Relaxed surfaces of Cs3VO4 (Pnma)

Miller indices refer to the conventional cell with roughly a = 8.5 Å, b = 9.2 Å, c = 9.5 Å. A slab's termination, or an adsorbate's site, needn't be the most stable one. Unless it was free, the lattice is the bulk crystal's, which may come from another functional.

A (001) slab (24 Cs, 32 O and 8 V atoms), relaxed in r2SCAN:
64
Lattice="8.444 0 0 0 9.2144 0 0 0 34.85" pbc="T T F"
Cs 0.299 4.638 8.408
Cs 0.302 9.192 8.409
O 6.2 5.498 9.516
O 6.2 8.332 9.514
Cs 3.441 6.913 9.689
O 2.722 0.881 9.971
O 0.316 2.308 10.017
Cs 5.546 2.31 9.978
O 2.72 3.737 9.971
O 0.071 6.916 10.153
V 6.783 6.916 10.289
V 1.968 2.308 10.55
O 6.265 6.917 11.924
O 2.02 2.308 12.262
Cs 8.201 0.154 12.452
Cs 8.203 4.469 12.452
Cs 4.006 0.013 12.902
Cs 4.002 4.609 12.901
O 6.131 2.312 13.004
V 6.121 2.312 14.738
O 1.513 5.49 14.679
O 1.514 8.351 14.682
O 3.915 6.919 14.812
Cs 6.941 6.917 14.934
Cs 1.502 2.311 15.123
O 6.917 0.898 15.292
O 4.489 2.311 15.287
O 6.917 3.726 15.291
V 2.259 6.919 15.268
O 2.176 6.918 16.989
Cs 4.45 4.758 17.124
Cs 4.45 9.08 17.122
Cs 0.228 4.758 17.7
Cs 0.228 9.08 17.702
O 6.398 6.918 17.835
O 2.695 0.898 19.532
O 0.267 2.311 19.537
O 2.695 3.726 19.533
V 6.481 6.919 19.556
Cs 5.724 2.311 19.701
Cs 2.719 6.917 19.89
O 8.137 6.919 20.011
V 1.899 2.312 20.086
O 5.735 5.49 20.145
O 5.736 8.351 20.142
O 1.909 2.312 21.82
Cs 8.228 0.013 21.922
Cs 8.224 4.609 21.923
Cs 3.979 0.154 22.371
Cs 3.981 4.469 22.372
O 6.242 2.308 22.562
O 2.043 6.917 22.9
V 6.19 2.308 24.273
V 2.561 6.916 24.535
O 4.293 6.916 24.671
Cs 1.324 2.31 24.845
O 4.538 2.308 24.807
O 6.944 0.881 24.853
O 6.942 3.737 24.853
Cs 7.663 6.913 25.134
O 1.978 5.498 25.308
O 1.978 8.332 25.31
Cs 4.521 4.638 26.416
Cs 4.524 9.192 26.415

A (011) slab (24 Cs, 32 O and 8 V atoms), relaxed in r2SCAN:
64
Lattice="8.444 0 0 0 13.2552 0 0 0 28.8389" pbc="T T F"
O 3.07 3.638 8.567
O 1.152 10.265 8.567
O 0.419 4.496 9.269
O 3.803 11.123 9.269
Cs 8.355 1.477 9.434
Cs 5.708 4.601 9.431
Cs 4.311 8.105 9.434
Cs 6.958 11.228 9.431
Cs 3.817 0.935 9.676
Cs 0.405 7.562 9.676
V 2.038 4.218 9.777
V 2.184 10.845 9.777
O 2.69 5.653 10.488
O 1.532 12.28 10.488
O 1.966 2.955 10.978
O 2.256 9.582 10.978
O 6.182 2.347 11.228
O 6.484 8.974 11.228
O 5.688 6.402 11.967
O 6.978 13.029 11.967
V 6.166 1.182 12.514
Cs 8.187 4.415 12.451
V 6.5 7.81 12.514
Cs 4.479 11.043 12.451
O 4.538 0.799 12.91
Cs 1.505 0.881 12.93
Cs 3.986 4.002 12.922
O 8.128 7.426 12.91
Cs 2.717 7.509 12.93
Cs 0.236 10.63 12.922
O 6.935 1.869 13.884
O 5.731 8.496 13.884
O 1.509 3.648 14.955
O 2.713 10.276 14.955
Cs 4.458 1.514 15.917
Cs 6.939 4.635 15.909
O 3.906 4.718 15.929
Cs 8.208 8.142 15.917
O 0.316 11.345 15.929
Cs 5.727 11.263 15.909
V 2.278 4.335 16.325
V 1.944 10.962 16.325
Cs 0.257 1.102 16.388
Cs 3.965 7.729 16.388
O 1.466 5.743 16.872
O 2.756 12.37 16.872
O 2.262 3.17 17.611
O 1.96 9.798 17.611
O 6.478 2.562 17.861
O 6.188 9.19 17.861
O 6.912 6.492 18.351
O 5.754 13.119 18.351
V 6.406 1.299 19.062
V 6.26 7.927 19.062
Cs 4.627 4.582 19.163
Cs 8.039 11.209 19.163
Cs 2.736 0.916 19.408
Cs 0.089 4.039 19.405
Cs 1.486 7.544 19.408
Cs 4.133 10.667 19.405
O 8.025 1.021 19.57
O 4.641 7.648 19.57
O 5.374 1.879 20.272
O 7.292 8.507 20.272

A (111) slab (24 Cs, 32 O and 8 V atoms), relaxed in r2SCAN with the first 28 atoms held:
64
Lattice="12.4983 0 0 5.7049 11.3821 0 0 0 27.6745" pbc="T T F"
O 5.126 4.002 11.469
O 7.978 10.275 11.849
Cs 10.264 0.79 12.128
O 7.162 0.565 12.205
O 2.442 3.586 12.187
O 13.406 9.203 12.219
O 3.572 6.141 12.382
O 5.294 9.784 12.518
Cs 4.227 1.175 12.612
O 10.553 4.093 12.599
Cs 12.969 6.16 12.62
Cs 6.507 6.758 12.778
Cs 10.361 8.778 13.402
Cs 7.508 3.181 13.464
Cs 12.872 2.558 14.211
Cs 15.724 8.344 14.273
Cs 7.08 10.363 14.897
O 9.827 1.646 15.075
Cs 3.655 4.564 15.062
Cs 13.116 10.962 15.055
O 8.293 7.337 15.156
O 10.015 10.981 15.292
O 5.44 2.153 15.488
Cs 10.116 4.949 15.547
O 13.218 5.174 15.469
O 12.679 7.919 15.455
O 5.608 6.847 15.826
O 2.756 1.737 16.206
Cs 10.563 0.51 8.508
Cs 6.069 5.895 9.262
Cs 7.166 2.321 9.814
Cs 13.209 3.189 9.846
Cs 9.443 8.267 9.818
O 3.112 5.093 9.871
O 14.037 10.789 9.957
O 10.091 2.979 10.052
O 6.381 8.628 10.211
O 0.133 0.051 10.345
O 11.038 5.638 10.358
Cs 15.631 8.245 10.357
O 11.316 10.242 10.689
V 10.01 4.447 10.995
O 8.365 4.99 10.987
V 6.398 10.05 11.21
V 12.896 10.512 11.237
V 3.556 4.682 11.466
V 4.325 1.057 16.209
V 13.189 6.61 16.437
V 7.188 7.071 16.464
O 12.015 0.75 16.687
V 10.37 1.293 16.679
O 14.769 6.879 16.985
O 9.342 0.101 17.316
O 7.749 5.688 17.33
Cs 10.454 8.876 17.318
O 7.205 8.494 17.463
O 10.289 2.76 17.623
O 12.048 6.332 17.718
O 4.77 0.646 17.804
Cs 7.171 2.551 17.828
Cs 13.214 3.418 17.861
Cs 16.642 8.855 17.856
Cs 7.518 11.227 18.413
Cs 9.817 5.229 19.166

A (101) slab (24 Cs, 32 O and 8 V atoms), relaxed in r2SCAN:
64
Lattice="9.2144 0 0 0 12.7317 0 0 0 28.2217" pbc="T T F"
O 6.911 10.929 8.344
Cs 2.304 12.381 8.904
O 5.449 6.019 8.957
O 8.373 6.019 8.957
Cs 4.697 3.066 9.341
Cs 9.125 3.066 9.341
O 5.46 0.323 9.503
O 8.362 0.323 9.503
V 6.911 12.115 9.543
Cs 2.304 6.48 9.553
Cs 5.004 9.11 9.599
Cs 8.818 9.11 9.599
V 6.911 5.924 9.838
O 6.911 4.425 10.719
O 2.304 10.093 10.71
O 2.304 1.668 10.945
O 6.911 7.224 10.973
O 6.911 11.245 11.059
O 2.304 4.436 11.392
V 2.304 2.888 12.162
Cs 0.174 12.466 12.182
Cs 4.433 12.466 12.182
V 2.304 9.454 12.323
O 0.891 8.514 12.555
O 3.716 8.514 12.555
Cs 4.828 5.707 12.668
Cs 8.994 5.707 12.668
Cs 6.911 2.401 12.994
O 0.891 2.716 13.118
O 3.716 2.716 13.118
Cs 6.911 9.019 13.095
O 2.304 10.747 13.47
O 6.911 5.048 14.751
O 5.498 0.346 15.104
O 8.323 0.346 15.104
Cs 2.304 6.775 15.126
Cs 2.304 0.662 15.228
Cs 0.22 10.087 15.554
Cs 4.387 10.087 15.554
O 5.498 7.28 15.666
O 8.323 7.28 15.666
V 6.911 6.34 15.899
Cs 4.781 3.328 16.04
Cs 9.04 3.328 16.04
V 6.911 0.174 16.06
O 6.911 11.358 16.83
O 2.304 4.549 17.163
O 2.304 8.57 17.249
O 6.911 1.394 17.277
O 6.911 5.701 17.512
O 2.304 11.37 17.502
V 2.304 9.87 18.384
Cs 0.396 6.684 18.623
Cs 4.211 6.684 18.623
O 0.853 2.74 18.719
O 3.755 2.74 18.719
V 2.304 3.679 18.679
Cs 6.911 9.314 18.669
Cs 0.089 12.728 18.88
Cs 4.518 12.728 18.88
Cs 6.911 3.413 19.317
O 0.842 9.775 19.264
O 3.766 9.775 19.264
O 2.304 4.865 19.878
